Relaxed surfaces of Mg3N2 (Pn-3m)

Miller indices refer to the conventional cell with roughly a = 4.9 Å. A slab's termination, or an adsorbate's site, needn't be the most stable one. Unless it was free, the lattice is the bulk crystal's, which may come from another functional.

A (100) slab (36 Mg and 24 N atoms), relaxed in r2SCAN with the first 26 atoms held:
60
Lattice="5.0053 0 0 0 10.0106 0 0 0 29.3359" pbc="T T F"
Mg 1.251 1.251 12.165
Mg 1.251 3.754 12.165
Mg 3.754 3.754 12.165
Mg 1.251 6.257 12.165
Mg 1.251 8.759 12.165
Mg 3.754 8.759 12.165
N 0 0 13.417
N 2.503 2.503 13.417
N 0 5.005 13.417
N 2.503 7.508 13.417
Mg 1.251 1.251 14.668
Mg 3.754 1.251 14.668
Mg 3.754 3.754 14.668
Mg 1.251 6.257 14.668
Mg 3.754 6.257 14.668
Mg 3.754 8.759 14.668
N 2.503 0 15.919
N 0 2.503 15.919
N 2.503 5.005 15.919
N 0 7.508 15.919
Mg 1.251 1.251 17.171
Mg 1.251 3.754 17.171
Mg 3.754 3.754 17.171
Mg 1.251 6.257 17.171
Mg 1.251 8.759 17.171
Mg 3.754 8.759 17.171
Mg 3.065 0.287 7.688
Mg 1.224 6.641 7.813
Mg 4.015 3.572 8.072
N 2.303 8.273 8.061
N 2.549 2.339 8.522
N 0.098 5.149 8.496
N 4.673 0.159 8.877
Mg 1.036 1.44 9.395
Mg 1.487 4.028 9.514
Mg 1.05 8.851 9.511
Mg 3.593 8.612 9.552
Mg 3.635 1.394 10.218
Mg 4.072 5.889 10.171
N 0.185 2.616 10.916
N 4.986 7.649 10.913
N 2.333 9.899 10.925
N 2.468 4.933 11.058
N 0.035 9.938 18.277
N 2.522 2.644 18.423
N 0.17 4.894 18.411
N 2.317 7.621 18.42
Mg 3.873 6.399 19.118
Mg 3.436 0.883 19.165
Mg 3.915 3.607 19.784
Mg 1.452 3.846 19.825
Mg 1.015 9.034 19.822
Mg 1.466 6.446 19.941
N 2.835 5.165 20.459
N 2.405 0.144 20.84
N 4.959 7.344 20.813
N 0.2 3.267 21.275
Mg 3.493 8.577 21.264
Mg 1.279 1.635 21.523
Mg 4.443 5.292 21.647

A (100) slab (18 Mg and 12 N atoms), relaxed in r2SCAN with the first 10 atoms held:
30
Lattice="5.0053 0 0 0 5.0053 0 0 0 28.0845" pbc="T T F"
Mg 1.251 1.251 12.165
Mg 3.754 1.251 12.165
Mg 1.251 3.754 12.165
N 0 0 13.417
N 2.503 2.503 13.417
Mg 3.754 1.251 14.668
Mg 1.251 3.754 14.668
Mg 3.754 3.754 14.668
N 2.503 0 15.919
N 0 2.503 15.919
Mg 3.754 1.251 6.822
Mg 1.251 3.754 6.822
N 2.581 2.581 8.656
N 4.927 4.927 8.656
Mg 1.251 1.251 9.265
Mg 3.754 1.251 9.575
Mg 1.251 3.754 9.575
Mg 3.754 3.754 9.89
N 2.4 0.102 10.85
N 0.102 2.4 10.85
Mg 1.251 1.251 16.993
Mg 3.754 1.251 17.261
Mg 1.251 3.754 17.261
N 0.135 0.135 18.3
N 2.368 2.368 18.3
Mg 3.754 3.754 18.612
Mg 3.754 1.251 20.041
Mg 1.251 3.754 20.041
N 4.26 3.248 20.572
N 3.248 4.26 20.572

A (110) slab (18 Mg and 12 N atoms), relaxed in r2SCAN:
30
Lattice="5.0053 0 0 0 7.0785 0 0 0 24.9378" pbc="T T F"
N 0.171 0.241 7.288
Mg 1.434 1.654 7.63
Mg 1.435 5.906 7.628
Mg 3.861 0.238 8.834
Mg 3.583 3.776 8.846
N 2.674 2.01 9.112
N 2.673 5.543 9.11
Mg 1.19 1.751 10.598
N 0.023 3.776 10.635
Mg 1.189 5.798 10.597
N 4.713 0.236 10.782
Mg 3.709 2.237 10.924
Mg 3.708 5.315 10.924
Mg 3.444 0.236 12.469
N 2.348 2.012 12.469
Mg 1.195 3.775 12.469
N 2.348 5.538 12.469
Mg 3.709 2.237 14.014
Mg 3.708 5.315 14.014
N 4.713 0.236 14.156
Mg 1.19 1.751 14.34
N 0.023 3.776 14.303
Mg 1.189 5.798 14.341
N 2.674 2.01 15.826
N 2.673 5.543 15.828
Mg 3.861 0.238 16.104
Mg 3.583 3.776 16.092
Mg 1.434 1.654 17.308
Mg 1.435 5.906 17.31
N 0.171 0.241 17.65
